Relaxed surfaces of Ni2O3 (R-3c)

Miller indices refer to the conventional cell with roughly a = 4.8 Å, c = 13.2 Å. A slab's termination, or an adsorbate's site, needn't be the most stable one. Unless it was free, the lattice is the bulk crystal's, which may come from another functional.

A (10-14) slab (32 Ni and 48 O atoms, net moment 32 μB), relaxed in r2SCAN:
80
Lattice="7.106 0 0 0 9.6846 0 0 0 24.3319" pbc="T T F"
O 1.989 1.511 7.121
O 5.542 8.174 7.121
O 6.552 0.762 7.726
O 2.999 8.923 7.726
O 2.893 4.096 7.762
O 6.446 5.589 7.762
Ni 1.254 0.073 7.921
Ni 4.807 9.612 7.921
Ni 4.617 4.828 8.11
Ni 1.064 4.857 8.11
O 4.306 1.649 8.613
Ni 6.126 2.299 8.586
Ni 2.518 2.432 8.554
Ni 6.071 7.252 8.554
Ni 2.573 7.386 8.586
O 0.753 8.036 8.613
O 0.74 3.087 8.786
O 4.293 6.597 8.786
O 5.343 3.787 9.525
O 1.79 5.898 9.525
O 1.784 0.958 9.602
O 5.337 8.727 9.602
O 2.808 3.151 10.318
O 6.361 6.534 10.318
O 6.288 1.643 10.45
O 2.735 8.042 10.45
Ni 0.978 2.402 10.598
Ni 4.518 2.396 10.56
Ni 0.965 7.288 10.56
Ni 4.531 7.282 10.598
Ni 5.904 4.825 11.103
Ni 2.351 4.86 11.103
Ni 2.285 0.013 11.192
Ni 5.838 9.672 11.192
O 0.552 4.107 11.336
O 4.105 5.577 11.336
O 4.041 0.751 11.375
O 0.488 8.933 11.375
O 1.524 1.466 12.164
O 5.075 3.376 12.168
O 1.522 6.308 12.168
O 5.077 8.219 12.164
O 6.048 0.735 12.996
O 2.558 4.091 12.957
O 6.111 5.594 12.957
O 2.495 8.95 12.996
Ni 4.315 4.83 13.14
Ni 0.762 4.855 13.14
Ni 0.696 0.017 13.229
Ni 4.249 9.667 13.229
Ni 5.621 2.44 13.734
Ni 2.068 7.245 13.734
Ni 2.082 2.446 13.772
Ni 5.635 7.239 13.772
O 0.312 3.2 13.882
O 3.865 6.485 13.882
O 3.791 1.692 14.014
O 0.238 7.993 14.014
O 4.815 3.884 14.73
O 1.262 5.8 14.73
O 1.257 1.055 14.807
O 4.81 8.629 14.807
O 5.86 1.755 15.546
O 2.307 7.93 15.546
Ni 0.474 2.544 15.746
O 2.294 3.194 15.719
O 5.847 6.491 15.719
Ni 4.027 7.141 15.746
Ni 4.081 2.41 15.778
Ni 0.528 7.275 15.778
Ni 1.983 0.015 16.222
Ni 5.536 9.67 16.222
Ni 5.345 4.769 16.411
Ni 1.792 4.915 16.411
O 3.707 0.747 16.57
O 0.047 4.081 16.605
O 3.6 5.604 16.605
O 0.154 8.938 16.57
O 4.611 3.332 17.211
O 1.058 6.353 17.211
